Relaxed point defects in NaS (P-62m)

Each is one defect in a periodic cell, named by the atoms that it adds and removes. Nearby atoms may have rearranged, and its site needn't be the most stable one. Unless it was free, the lattice is the bulk crystal's, which may come from another functional.

S in place of one Na atom (Na35S37, charge -2, atomic moments summing to 0.7 μB), loosely relaxed in r2SCAN+rVV10:
72
Lattice="0 0 10.6717 11.3108 6.5303 0 0 13.0605 0" pbc="T T T"
Na 1.087 6.566 0.002
Na 5.133 8.855 0.014
S 3.787 6.562 1.06
S 0.016 13.042 1.055
S 7.648 13.016 1.05
S 0.027 8.724 1.373
S 3.75 2.19 1.62
S 0.025 4.333 1.588
S 7.524 4.343 1.588
S 7.557 8.71 1.604
S 3.804 10.809 1.576
Na 6.343 15.007 2.532
Na 2.597 4.532 2.647
Na 10.16 8.551 2.642
Na 9.971 13.183 2.631
Na 10.197 17.439 2.641
Na 6.119 6.538 2.652
Na 2.457 8.653 2.745
Na 6.28 11.104 2.697
Na 2.44 12.977 2.707
S 3.745 2.257 3.75
S 7.528 4.359 3.721
S 7.559 8.726 3.738
S 11.305 10.889 3.723
S 11.287 15.242 3.925
S 3.782 10.952 4.225
S 11.299 6.549 4.27
S 3.771 6.554 4.271
S 7.545 13.09 4.267
Na 1.335 2.335 5.326
Na 5.117 4.219 5.326
Na 8.643 6.514 5.345
Na 1.059 6.566 5.32
Na 5.163 8.817 5.338
Na 1.232 10.734 5.328
Na 8.879 10.794 5.334
Na 4.908 13.225 5.325
Na 8.883 15.389 5.321
S 3.78 6.559 6.394
S 11.307 6.552 6.397
S 3.781 10.944 6.44
S 7.543 13.092 6.391
S 11.282 15.237 6.705
S 3.737 2.254 6.887
S 7.521 4.349 6.945
S 7.558 8.725 6.949
S 11.301 10.891 6.935
Na 2.433 8.634 7.918
Na 2.595 4.538 7.999
Na 6.12 6.538 8.017
Na 10.168 8.552 8.024
Na 6.285 11.102 7.973
Na 2.449 12.962 7.966
Na 9.978 13.193 8.029
Na 10.202 17.413 8.026
Na 6.347 15.009 8.13
S 3.753 2.195 9.016
S 0.032 4.337 9.071
S 7.569 8.706 9.082
S 3.82 10.754 9.08
S 7.533 17.406 9.078
S 0.027 8.718 9.317
S 3.781 6.553 9.609
S 0.012 13.029 9.603
S 7.651 13.013 9.605
S 3.922 12.113 10.64
Na 1.407 2.244 10.656
Na 5.074 4.182 10.657
Na 8.662 6.497 10.668
Na 1.382 10.721 10.668
Na 8.917 10.761 10.664
Na 8.922 15.332 10.669

One interstitial Na atom (Na73S72, charge +1), relaxed in r2SCAN+rVV10:
145
Lattice="15.081 0 0 7.5405 13.0605 0 0 0 16.0075" pbc="T T T"
Na 2.595 -0.001 0.009
Na 12.392 0 -0.001
Na 16.315 2.575 0.011
Na 5.124 4.192 0.004
S 0.072 0.001 1.066
S 7.706 0.001 1.062
S 3.751 6.483 1.062
S 11.292 6.577 1.06
S 3.753 2.099 1.574
S 11.355 2.192 1.603
S 7.536 4.322 1.602
S 15.051 4.412 1.623
S 7.512 8.652 1.62
S 15.076 8.738 1.602
S 18.895 10.868 1.603
S 11.297 10.963 1.569
Na 9.951 0 2.699
Na 6.413 2.01 2.689
Na 13.913 2.056 2.704
Na 10.148 4.522 2.676
Na 17.673 4.495 2.7
Na 6.093 6.492 2.692
Na 13.632 6.57 2.692
Na 17.689 8.538 2.677
Na 10.132 8.567 2.696
Na 6.373 11.005 2.704
Na 13.954 11.05 2.688
Na 2.302 0 2.968
S 3.779 2.155 3.715
S 11.32 2.198 3.743
S 7.543 4.34 3.742
S 15.083 8.72 3.742
S 11.319 10.905 3.71
S 18.861 10.863 3.743
S 15.079 4.369 3.757
S 7.538 8.692 3.754
S 15.02 0 4.294
S 3.765 6.511 4.284
S 11.304 6.55 4.282
S 15.102 13.059 4.277
Na 8.891 2.33 5.348
Na 16.432 10.729 5.348
Na 4.904 0 5.373
Na 12.362 0 5.362
Na 16.397 2.355 5.378
Na 5.117 4.209 5.362
Na 12.641 4.223 5.357
Na 8.627 6.522 5.352
Na 16.167 6.538 5.352
Na 20.181 8.838 5.357
Na 12.658 8.851 5.36
Na 8.854 10.706 5.374
S 7.554 0 6.398
S 15.073 0.001 6.411
S 3.763 6.517 6.405
S 11.304 6.543 6.403
S 3.764 2.166 6.936
S 11.304 2.181 6.934
S 7.536 4.35 6.934
S 15.071 4.364 6.937
S 7.53 8.696 6.935
S 15.077 8.71 6.933
S 11.305 10.894 6.932
S 18.845 10.878 6.934
Na 2.333 -0.001 7.997
Na 9.888 0 8.01
Na 6.38 2.026 8.002
Na 13.893 2.041 7.999
Na 10.134 4.509 7.997
Na 17.673 4.499 8.01
Na 6.104 6.518 8.007
Na 13.644 6.541 8.006
Na 10.131 8.561 8.004
Na 17.675 8.551 7.999
Na 13.92 11.034 7.999
Na 21.434 11.02 7.999
S 3.766 2.165 9.074
S 11.304 2.182 9.071
S 7.536 4.35 9.072
S 15.072 4.361 9.073
S 7.531 8.698 9.071
S 15.076 8.71 9.071
S 11.306 10.894 9.071
S 18.845 10.878 9.071
S 15.073 -0.001 9.589
S 3.764 6.52 9.604
S 11.305 6.539 9.602
S 15.089 13.059 9.608
Na 4.891 0 10.628
Na 12.369 -0.001 10.642
Na 16.403 2.343 10.626
Na 5.116 4.209 10.65
Na 12.645 4.216 10.649
Na 20.184 8.841 10.648
Na 8.862 10.717 10.626
Na 8.889 2.329 10.654
Na 8.628 6.523 10.656
Na 16.169 6.536 10.655
Na 12.655 8.85 10.65
Na 16.429 10.731 10.654
S 7.558 0 11.729
S 15.034 0 11.706
S 3.767 6.513 11.724
S 11.308 6.545 11.722
S 7.541 8.695 12.249
S 3.777 2.151 12.299
S 11.323 2.193 12.261
S 7.544 4.34 12.262
S 15.083 4.362 12.252
S 15.084 8.717 12.262
S 11.318 10.908 12.295
S 18.862 10.865 12.26
Na 2.309 0 13.051
Na 9.954 -0.001 13.305
Na 6.413 2.011 13.318
Na 13.915 2.052 13.306
Na 2.594 4.495 13.308
Na 10.148 4.519 13.324
Na 6.094 6.491 13.313
Na 13.636 6.565 13.313
Na 17.689 8.539 13.326
Na 10.135 8.562 13.305
Na 6.374 11.007 13.303
Na 13.954 11.046 13.317
S 3.755 2.095 14.439
S 11.356 2.192 14.401
S 7.537 4.323 14.402
S 15.057 4.406 14.387
S 7.513 8.649 14.383
S 15.077 8.735 14.402
S 18.897 10.868 14.4
S 11.292 10.962 14.435
S 0.075 -0.001 14.94
S 3.751 6.482 14.945
S 11.292 6.575 14.943
S 15.251 13.058 14.939
Na 5.261 -0.001 15.993
Na 8.961 2.361 16.002
Na 12.631 4.257 16.003
Na 8.608 6.488 16.004
Na 16.148 6.572 16.006
Na 5.089 8.802 16.002
Na 12.663 8.867 16.003
Na 8.769 10.488 16
Na 16.501 10.698 16.003
